Relaxed point defects in Cu2In2SeS3 (C2)

Each is one defect in a periodic cell, named by the atoms that it adds and removes. Nearby atoms may have rearranged, and its site needn't be the most stable one. Unless it was free, the lattice is the bulk crystal's, which may come from another functional.

V in place of one In atom (Cu12In11S18Se6V, charge +2), loosely relaxed in r2SCAN:
48
Lattice="-3.8115 8.3863 -5.008 3.8115 8.3863 5.008 4.9406 0 -10.0207" pbc="T T T"
Cu 1.74 8.399 -12.974
S 2.472 6.88 -11.399
S 2.33 12.389 -11.331
Se 4.938 4.321 -10.008
Se 4.917 15.534 -9.995
In 3.046 8.266 -9.413
In 3.032 2.705 -9.346
In 3.034 13.875 -9.342
S 1.053 9.835 -8.846
Cu -0.641 8.411 -8.052
Cu 5.614 5.523 -7.988
Cu 5.675 11.154 -8.038
S 3.718 6.772 -7.516
S 3.734 12.307 -7.536
S 3.778 1.317 -7.285
Cu 1.774 11.161 -7.108
Cu 1.829 5.569 -7.002
S 0.038 6.925 -6.407
S 6.329 9.715 -6.36
S -0.006 12.517 -6.429
In 4.372 8.32 -5.66
V 4.42 2.708 -5.649
In 4.374 13.816 -5.642
Se 2.666 4.2 -5.085
Se 2.432 9.934 -5.067
Se 2.49 15.484 -5.01
In 0.589 2.664 -4.395
In 0.561 8.286 -4.368
In 0.564 13.855 -4.384
S 4.966 6.981 -3.623
S -1.386 9.694 -3.643
S 4.894 12.472 -3.588
Cu 3.169 5.606 -3.071
Cu 3.051 11.155 -2.998
S 1.253 1.163 -2.52
S 1.25 6.73 -2.539
S 1.156 12.362 -2.476
Cu -0.663 5.573 -2.005
Cu 5.662 8.436 -1.956
Cu -0.74 11.16 -1.993
S 3.803 9.7 -1.397
In 1.898 2.691 -0.653
In 1.893 8.229 -0.635
In 1.903 13.902 -0.645
Se 0.004 9.905 0.002
S 2.456 6.88 1.405
S 2.512 12.515 1.355
Cu 3.161 8.369 3.003

V in place of one In atom (Cu12In11S18Se6V, atomic moments summing to 1.7 μB), loosely relaxed in r2SCAN:
48
Lattice="-3.8115 8.3863 -5.008 3.8115 8.3863 5.008 4.9406 0 -10.0207" pbc="T T T"
Cu 1.749 8.4 -12.98
S 2.484 6.895 -11.396
S 2.395 12.445 -11.36
Se 4.933 4.314 -10.014
Se 4.928 15.518 -9.998
In 3.012 8.291 -9.383
In 3.028 13.857 -9.393
In 3.04 2.675 -9.331
S 1.077 9.769 -8.77
Cu 5.612 5.546 -7.998
Cu -0.655 8.397 -8.032
Cu 5.636 11.17 -8.018
S 3.71 6.775 -7.522
S 3.706 12.331 -7.532
S 3.738 1.264 -7.387
Cu 1.765 11.161 -7.083
Cu 1.828 5.555 -6.986
S 0.03 6.915 -6.404
S 6.307 9.715 -6.367
S -0.008 12.517 -6.403
V 4.42 2.693 -5.656
In 4.373 8.292 -5.658
In 4.375 13.845 -5.663
Se 2.588 4.245 -5.047
Se 2.45 9.928 -5.049
Se 2.471 15.481 -5.007
In 0.614 2.701 -4.404
In 0.562 8.285 -4.375
In 0.565 13.85 -4.37
S 4.96 6.952 -3.631
S -1.367 9.702 -3.631
S 4.923 12.503 -3.626
Cu 3.157 5.589 -3.064
Cu 3.117 11.169 -3.012
S 1.24 1.172 -2.521
S 1.252 6.747 -2.532
S 1.205 12.347 -2.482
Cu -0.659 5.574 -2.006
Cu 5.646 8.41 -1.988
Cu -0.708 11.174 -1.979
S 3.808 9.7 -1.387
In 1.895 2.685 -0.648
In 1.899 8.251 -0.638
In 1.905 13.892 -0.641
Se 0.006 9.899 0.006
S 2.46 6.892 1.39
S 2.492 12.505 1.358
Cu 3.152 8.374 3.003

V in place of one In atom (Cu12In11S18Se6V, charge -2, atomic moments summing to 1.8 μB), relaxed in r2SCAN:
48
Lattice="-3.8115 8.3863 -5.008 3.8115 8.3863 5.008 4.9406 0 -10.0207" pbc="T T T"
Cu 1.732 8.407 -12.978
S 2.505 6.928 -11.406
Se 4.923 4.32 -10.022
Se 4.919 15.518 -9.996
In 2.988 13.833 -9.451
In 3.009 2.653 -9.376
In 3.012 8.304 -9.359
S 1.126 9.735 -8.597
Cu 5.61 11.188 -8.05
Cu 5.607 5.555 -8
Cu -0.638 8.382 -8.003
S 3.703 6.76 -7.518
S 3.718 12.374 -7.537
S 3.714 1.277 -7.439
Cu 1.84 5.529 -6.971
Cu 1.816 11.202 -6.998
S 6.305 9.706 -6.454
S 6.145 4.041 -6.382
S 0.04 6.888 -6.404
S 0.006 12.519 -6.418
In 4.388 8.287 -5.66
V 4.459 2.544 -5.589
In 4.388 13.875 -5.648
Se 2.649 4.215 -5.078
Se 2.47 9.924 -5.006
Se 2.469 15.512 -5.01
In 0.646 2.738 -4.41
In 0.552 8.282 -4.377
In 0.554 13.866 -4.376
S 4.929 6.929 -3.621
S -1.384 9.704 -3.627
S 4.903 12.507 -3.611
Cu 3.136 5.564 -3.092
Cu 3.112 11.18 -2.993
S 1.248 1.181 -2.527
S 1.256 6.757 -2.519
S 1.187 12.352 -2.487
Cu -0.653 5.582 -2.009
Cu 5.657 8.41 -2.033
Cu -0.758 11.204 -1.997
S 3.839 9.712 -1.39
In 1.894 2.692 -0.647
In 1.921 8.274 -0.637
In 1.9 13.887 -0.635
Se -0.002 9.91 -0.034
S 2.441 6.901 1.398
S 2.482 12.501 1.37
Cu 3.167 8.375 2.999

V in place of one In atom (Cu12In11S18Se6V, charge -1, atomic moments summing to 2.5 μB), relaxed in r2SCAN:
48
Lattice="-3.8115 8.3863 -5.008 3.8115 8.3863 5.008 4.9406 0 -10.0207" pbc="T T T"
Cu 1.742 8.414 -12.986
S 2.5 6.928 -11.398
Se 4.929 4.314 -10.032
Se 4.935 15.504 -9.997
In 3.021 2.663 -9.372
In 3.006 8.303 -9.35
In 3 13.833 -9.447
S 1.123 9.735 -8.606
Cu 5.607 5.552 -8.01
Cu -0.652 8.388 -8.01
Cu 5.608 11.182 -8.049
S 3.704 1.265 -7.466
S 3.705 6.759 -7.515
S 3.711 12.375 -7.53
Cu 1.83 5.536 -6.972
Cu 1.801 11.198 -7.001
S 6.162 4.06 -6.381
S 0.026 6.897 -6.4
S 6.297 9.71 -6.433
S -0.003 12.521 -6.405
In 4.388 8.277 -5.658
In 4.388 13.875 -5.657
V 4.454 2.556 -5.611
Se 2.632 4.22 -5.078
Se 2.476 9.914 -4.998
Se 2.474 15.501 -5.01
In 0.647 2.742 -4.406
In 0.557 8.28 -4.377
In 0.56 13.866 -4.374
S 4.936 6.923 -3.625
S -1.366 9.71 -3.632
S 4.911 12.509 -3.626
Cu 3.135 5.558 -3.091
Cu 3.115 11.18 -2.988
S 1.239 1.185 -2.523
S 1.258 6.766 -2.52
S 1.194 12.36 -2.488
Cu -0.652 5.587 -2.013
Cu 5.643 8.4 -2.012
Cu -0.753 11.21 -1.991
S 3.833 9.712 -1.376
In 1.897 2.687 -0.65
In 1.918 8.274 -0.638
In 1.905 13.88 -0.634
Se -0.005 9.9 -0.03
S 2.448 6.901 1.39
S 2.48 12.499 1.369
Cu 3.163 8.371 3.003

V in place of one In atom (Cu12In11S18Se6V, charge +1, atomic moments summing to 0.9 μB), loosely relaxed in r2SCAN:
48
Lattice="-3.8115 8.3863 -5.008 3.8115 8.3863 5.008 4.9406 0 -10.0207" pbc="T T T"
Cu 1.74 8.402 -12.981
S 2.475 6.886 -11.403
S 2.374 12.408 -11.337
Se 4.939 4.32 -10.009
Se 4.917 15.529 -9.993
In 3.028 8.274 -9.401
In 3.025 13.862 -9.372
In 3.037 2.688 -9.347
S 1.097 9.807 -8.801
Cu 5.621 5.529 -7.987
Cu -0.636 8.413 -8.044
Cu 5.656 11.162 -8.038
S 3.718 6.774 -7.521
S 3.716 12.313 -7.536
S 3.736 1.296 -7.362
Cu 1.767 11.163 -7.08
Cu 1.821 5.573 -7.002
S 0.032 6.928 -6.405
S 6.313 9.716 -6.372
S -0.008 12.524 -6.411
V 4.41 2.696 -5.657
In 4.369 8.309 -5.662
In 4.372 13.83 -5.656
Se 2.604 4.221 -5.072
Se 2.443 9.934 -5.045
Se 2.482 15.486 -5.007
In 0.603 2.685 -4.394
In 0.56 8.29 -4.37
In 0.573 13.852 -4.371
S 4.96 6.968 -3.629
S -1.376 9.7 -3.634
S 4.911 12.491 -3.607
Cu 3.163 5.6 -3.069
Cu 3.092 11.163 -2.994
S 1.252 1.167 -2.518
S 1.25 6.734 -2.539
S 1.186 12.35 -2.475
Cu -0.661 5.569 -2.008
Cu 5.643 8.424 -1.973
Cu -0.719 11.156 -1.974
S 3.803 9.696 -1.384
In 1.898 2.689 -0.649
In 1.898 8.229 -0.636
In 1.9 13.903 -0.646
Se 0.012 9.891 0.001
S 2.463 6.882 1.401
S 2.498 12.511 1.35
Cu 3.158 8.373 3.004
